Relaxed structures from a DFT study of F on C's site next to N on C's site in SiC (P63mc); 4H polytype

They can include metastable forms, forms that only their symmetry keeps from distorting, and reference structures, such as a clean host or a free molecule. Many lattices were held, and may come from another functional. Learned potentials proposed many of the starting structures, and made any amorphous part.

A supercell with the defect (46 C, 1 F, 1 N and 48 Si atoms), relaxed in r2SCAN:
96
Lattice="9.2337 5.3311 0 -9.2337 5.3311 0 0 5.3311 10.0772" pbc="T T T"
Si 6.307 5.224 0.006
Si -3.076 5.327 0.006
Si 0.015 5.321 0.008
Si 3.097 5.333 0.013
Si 4.627 7.975 0.013
Si -1.522 9.824 1.801
C 0.105 10.68 1.772
C -1.599 2.619 1.889
C 1.522 2.675 1.89
C -0.031 5.332 1.898
C -6.143 5.355 1.89
C -3.092 5.351 1.898
C 3.007 5.355 1.896
C -1.553 7.99 1.856
C 1.512 8.011 1.889
C 4.565 8.026 1.9
C -4.607 8.066 1.882
Si -0.013 1.756 2.499
Si -1.57 4.431 2.516
Si 1.508 4.447 2.522
Si -4.628 4.466 2.528
Si 4.573 4.568 2.524
Si -6.154 7.147 2.52
Si -3.09 7.146 2.52
Si -0.02 7.125 2.527
Si 3.036 7.123 2.523
Si 1.546 9.786 2.506
Si 6.039 7.112 2.59
F -2.108 10.86 2.928
C -1.545 4.436 4.408
C 1.534 4.436 4.413
C -6.157 7.116 4.413
C -3.065 7.137 4.416
C -0.021 7.131 4.419
C 3.061 7.107 4.414
C -4.583 9.779 4.428
C 1.512 9.777 4.409
C 4.606 9.782 4.42
C -0.028 12.391 4.402
C 6.118 7.107 4.473
N -1.516 9.73 4.792
Si -3.079 5.341 5.034
Si -0.006 5.335 5.029
Si 3.087 5.328 5.038
Si -7.711 7.981 5.032
Si -4.616 7.999 5.046
Si 1.53 8.003 5.036
Si 7.683 7.989 5.032
Si 3.066 10.672 5.045
Si -1.539 8.016 5.095
Si 4.588 8.002 5.06
Si -3.047 10.637 5.114
Si -0.025 10.627 5.086
C 0.011 5.327 6.91
C -4.61 7.983 6.942
C 1.537 8.003 6.921
C 4.594 7.993 6.928
C -6.144 10.653 6.919
C 3.087 10.667 6.94
C 6.165 10.652 6.917
C -1.533 13.312 6.913
C 1.542 13.32 6.919
C -1.542 7.976 6.959
C -3.085 10.659 6.975
C 0.024 10.662 6.961
Si -1.528 6.213 7.543
Si 1.559 6.225 7.527
Si 6.149 8.866 7.52
Si 0.003 14.21 7.533
Si -6.153 8.878 7.556
Si -3.078 8.874 7.584
Si -0.001 8.878 7.576
Si 3.072 8.891 7.565
Si -1.529 11.538 7.564
Si 4.642 11.534 7.586
Si -4.621 11.553 7.573
Si 1.551 11.553 7.575
C -1.483 6.236 9.397
C 1.597 6.237 9.404
C 6.156 8.824 9.38
C -1.523 11.519 9.448
C 0.006 14.213 9.425
C -6.147 8.874 9.455
C -3.08 8.879 9.472
C 0.005 8.879 9.47
C 3.08 8.894 9.458
C 4.684 11.509 9.509
C -4.609 11.552 9.464
C 1.557 11.554 9.465
Si 0.076 5.36 9.979
Si -1.541 13.286 10.009
Si -1.542 7.981 10.073
Si 1.55 7.999 10.073
Si 4.621 8.003 10.067
Si -6.134 10.659 10.074
Si 1.542 13.327 10.075

A supercell with the defect (46 C, 1 F, 1 N and 48 Si atoms), relaxed in HSE06:
96
Lattice="9.2337 5.3311 0 -9.2337 5.3311 0 0 5.3311 10.0772" pbc="T T T"
Si -3.076 5.327 0.006
Si 0.017 5.32 0.008
Si 3.098 5.333 0.015
Si 4.628 7.976 0.015
Si -1.523 9.826 1.796
C 0.104 10.681 1.766
C -1.607 2.611 1.889
C 1.52 2.675 1.89
C -0.034 5.33 1.898
C -6.143 5.359 1.891
C -3.093 5.353 1.899
C 3.004 5.356 1.897
C -1.553 7.991 1.852
C 1.511 8.012 1.889
C 4.562 8.028 1.901
C -4.604 8.078 1.884
Si -0.017 1.755 2.497
Si -1.574 4.426 2.515
Si 1.505 4.447 2.522
Si -4.629 4.467 2.528
Si 4.574 4.584 2.532
Si -3.091 7.149 2.52
Si -0.022 7.125 2.525
Si 3.034 7.125 2.523
Si -6.152 7.152 2.519
Si 1.546 9.788 2.505
Si 6.026 7.095 2.589
F -2.104 10.845 2.933
C -1.546 4.434 4.407
C 1.534 4.435 4.413
C -6.157 7.116 4.413
C -3.064 7.138 4.416
C -0.022 7.131 4.418
C 3.061 7.106 4.414
C -4.584 9.779 4.433
C 1.512 9.777 4.409
C 4.605 9.782 4.42
C -0.028 12.39 4.401
C 6.118 7.103 4.473
N -1.515 9.73 4.803
Si -3.079 5.341 5.032
Si -0.007 5.334 5.027
Si 3.087 5.327 5.039
Si -7.711 7.98 5.031
Si -4.616 7.999 5.047
Si 1.529 8.003 5.035
Si 7.683 7.987 5.029
Si 3.066 10.672 5.044
Si -1.539 8.017 5.097
Si 4.588 8 5.058
Si -3.045 10.636 5.117
Si -0.025 10.627 5.089
C 0.013 5.327 6.909
C -4.609 7.982 6.944
C 1.538 8.004 6.92
C 4.594 7.993 6.928
C -6.144 10.653 6.92
C 3.088 10.667 6.941
C 6.166 10.651 6.916
C -1.532 13.311 6.911
C 1.542 13.319 6.919
C -1.541 7.975 6.96
C -3.085 10.659 6.978
C 0.026 10.662 6.963
Si -1.526 6.213 7.539
Si 1.56 6.225 7.525
Si 6.15 8.864 7.516
Si 0.004 14.209 7.531
Si -6.152 8.878 7.557
Si -3.078 8.873 7.585
Si -0.001 8.877 7.576
Si 3.073 8.891 7.565
Si -1.528 11.537 7.564
Si 4.643 11.533 7.587
Si -4.621 11.554 7.574
Si 1.553 11.554 7.577
C -1.479 6.236 9.392
C 1.601 6.238 9.401
C 6.159 8.823 9.377
C -1.521 11.517 9.448
C 0.006 14.214 9.425
C -6.146 8.874 9.456
C -3.079 8.879 9.473
C 0.005 8.877 9.47
C 3.081 8.895 9.458
C 4.69 11.507 9.514
C -4.607 11.554 9.465
C 1.559 11.554 9.467
Si 0.08 5.361 9.973
Si -1.539 13.282 10.006
Si -1.543 7.98 10.074
Si 1.55 7.999 10.074
Si 4.622 8.006 10.068
Si 6.313 10.556 10.068
Si -6.132 10.66 10.074
Si 1.542 13.328 10.075

A supercell with the defect (46 C, 1 F, 1 N and 48 Si atoms), relaxed in PBEsol:
96
Lattice="9.2337 5.3311 0 -9.2337 5.3311 0 0 5.3311 10.0772" pbc="T T T"
Si 6.294 5.228 0.018
Si -3.076 5.326 0.005
Si 0.017 5.321 0.008
Si 3.097 5.334 0.012
Si 1.541 7.997 -0.001
Si 4.625 7.975 0.01
Si -1.524 9.817 1.804
C 0.104 10.682 1.781
C -1.595 2.627 1.889
C 1.522 2.674 1.891
C -3.092 5.349 1.899
C -0.028 5.333 1.898
C -6.143 5.353 1.891
C 3.013 5.353 1.895
C -1.555 7.981 1.859
C 1.512 8.011 1.89
C 4.565 8.025 1.898
C -4.61 8.058 1.881
Si -0.013 1.759 2.501
Si -1.567 4.435 2.517
Si 1.511 4.447 2.522
Si -4.627 4.465 2.529
Si 4.581 4.554 2.512
Si -6.155 7.145 2.52
Si -3.093 7.14 2.521
Si -0.019 7.123 2.528
Si 3.038 7.121 2.523
Si 1.548 9.786 2.51
Si 6.051 7.133 2.587
F -2.123 10.881 2.931
C -1.544 4.437 4.409
C 1.536 4.436 4.413
C -6.157 7.117 4.414
C -3.065 7.135 4.415
C -0.019 7.13 4.42
C 3.062 7.106 4.413
C -4.579 9.78 4.418
C 1.516 9.777 4.411
C 4.606 9.783 4.42
C -0.027 12.393 4.403
C 6.117 7.112 4.473
N -1.513 9.729 4.775
Si -3.079 5.341 5.034
Si -0.005 5.336 5.03
Si 3.091 5.326 5.033
Si -7.712 7.982 5.032
Si -4.616 8 5.044
Si 1.531 8.003 5.037
Si 7.685 7.992 5.034
Si 3.066 10.674 5.047
Si -1.538 8.012 5.092
Si 4.586 8.004 5.06
Si -3.045 10.64 5.107
Si -0.021 10.628 5.083
C 0.01 5.328 6.913
C -4.61 7.983 6.941
C 1.537 8.003 6.921
C 4.593 7.994 6.93
C -6.143 10.652 6.917
C 3.088 10.668 6.941
C 6.164 10.652 6.917
C -1.534 13.313 6.916
C 1.54 13.32 6.92
C -1.543 7.976 6.958
C -3.085 10.66 6.971
C 0.024 10.662 6.959
Si -1.531 6.212 7.546
Si 1.559 6.225 7.526
Si 6.147 8.867 7.521
Si 0.002 14.211 7.536
Si -6.153 8.878 7.555
Si -3.079 8.875 7.581
Si -0.002 8.878 7.575
Si 3.071 8.892 7.566
Si -1.529 11.539 7.562
Si 4.642 11.534 7.588
Si -4.622 11.553 7.571
Si 1.551 11.555 7.576
C -1.489 6.236 9.405
C 1.597 6.237 9.404
C 6.153 8.827 9.385
C -1.523 11.517 9.448
C 0.004 14.214 9.43
C -6.149 8.873 9.455
C -3.081 8.879 9.471
C 0.005 8.878 9.469
C 3.079 8.894 9.459
C 4.685 11.508 9.509
C -4.609 11.551 9.462
C 1.556 11.554 9.466
Si 0.072 5.36 9.983
Si -1.543 13.287 10.012
Si -1.542 7.983 10.073
Si 1.549 7.998 10.074
Si 4.619 8 10.067
Si -6.135 10.658 10.074

A supercell with the defect (46 C, 1 F, 1 N and 48 Si atoms), relaxed in RPBE:
96
Lattice="9.2337 5.3311 0 -9.2337 5.3311 0 0 5.3311 10.0772" pbc="T T T"
Si 6.295 5.227 0.019
Si -3.077 5.327 0.006
Si 0.017 5.321 0.008
Si 3.097 5.335 0.012
Si 1.541 7.998 -0.001
Si 4.625 7.976 0.01
Si -1.518 9.813 1.791
C 0.108 10.681 1.776
C -1.601 2.62 1.89
C 1.522 2.675 1.891
C -0.029 5.331 1.899
C -6.141 5.358 1.891
C -3.092 5.351 1.899
C 3.01 5.356 1.895
C -1.552 7.98 1.859
C 1.512 8.012 1.89
C 4.561 8.029 1.897
C -4.604 8.071 1.882
Si -0.014 1.758 2.5
Si -1.569 4.43 2.516
Si 1.51 4.446 2.523
Si -4.627 4.467 2.529
Si 4.586 4.575 2.512
Si -3.091 7.143 2.521
Si -0.019 7.121 2.528
Si 3.036 7.124 2.523
Si -6.152 7.151 2.52
Si 1.55 9.788 2.509
Si 6.035 7.114 2.581
F -2.118 10.854 2.934
C -1.544 4.436 4.408
C 1.537 4.435 4.413
C -6.156 7.117 4.413
C -3.064 7.135 4.415
C -0.019 7.129 4.42
C 3.062 7.107 4.413
C -4.577 9.781 4.419
C 1.516 9.777 4.41
C 4.606 9.783 4.42
C -0.026 12.392 4.402
C 6.116 7.109 4.471
N -1.511 9.726 4.788
Si -3.079 5.341 5.033
Si -0.005 5.335 5.029
Si 3.091 5.327 5.033
Si -7.711 7.982 5.032
Si -4.615 8.001 5.044
Si 1.531 8.003 5.036
Si 7.684 7.989 5.03
Si 3.068 10.674 5.046
Si -1.537 8.01 5.096
Si 4.587 8.003 5.059
Si -3.045 10.64 5.113
Si -0.019 10.628 5.087
C 0.011 5.327 6.913
C -4.61 7.983 6.942
C 1.537 8.004 6.92
C 4.593 7.994 6.929
C -6.143 10.652 6.917
C 3.088 10.669 6.941
C 6.165 10.651 6.917
C -1.534 13.312 6.914
C 1.541 13.32 6.92
C -1.543 7.974 6.962
C -3.086 10.66 6.976
C 0.026 10.663 6.963
Si -1.531 6.21 7.546
Si 1.559 6.225 7.525
Si 6.147 8.867 7.52
Si 0.002 14.21 7.535
Si -6.153 8.879 7.555
Si -3.078 8.874 7.584
Si -0.002 8.877 7.576
Si 3.071 8.892 7.566
Si -1.528 11.539 7.563
Si 4.643 11.534 7.588
Si -4.622 11.554 7.573
Si 1.552 11.555 7.577
C -1.489 6.236 9.404
C 1.598 6.238 9.402
C 6.153 8.827 9.382
C -1.522 11.516 9.448
C 0.004 14.213 9.428
C -6.149 8.875 9.454
C -3.081 8.879 9.472
C 0.004 8.878 9.47
C 3.079 8.895 9.458
C 4.685 11.509 9.51
C -4.609 11.553 9.464
C 1.557 11.555 9.467
Si 0.074 5.361 9.979
Si -1.543 13.285 10.01
Si -1.543 7.982 10.075
Si 1.549 7.999 10.074
Si 4.62 8.003 10.067
Si -6.135 10.659 10.074
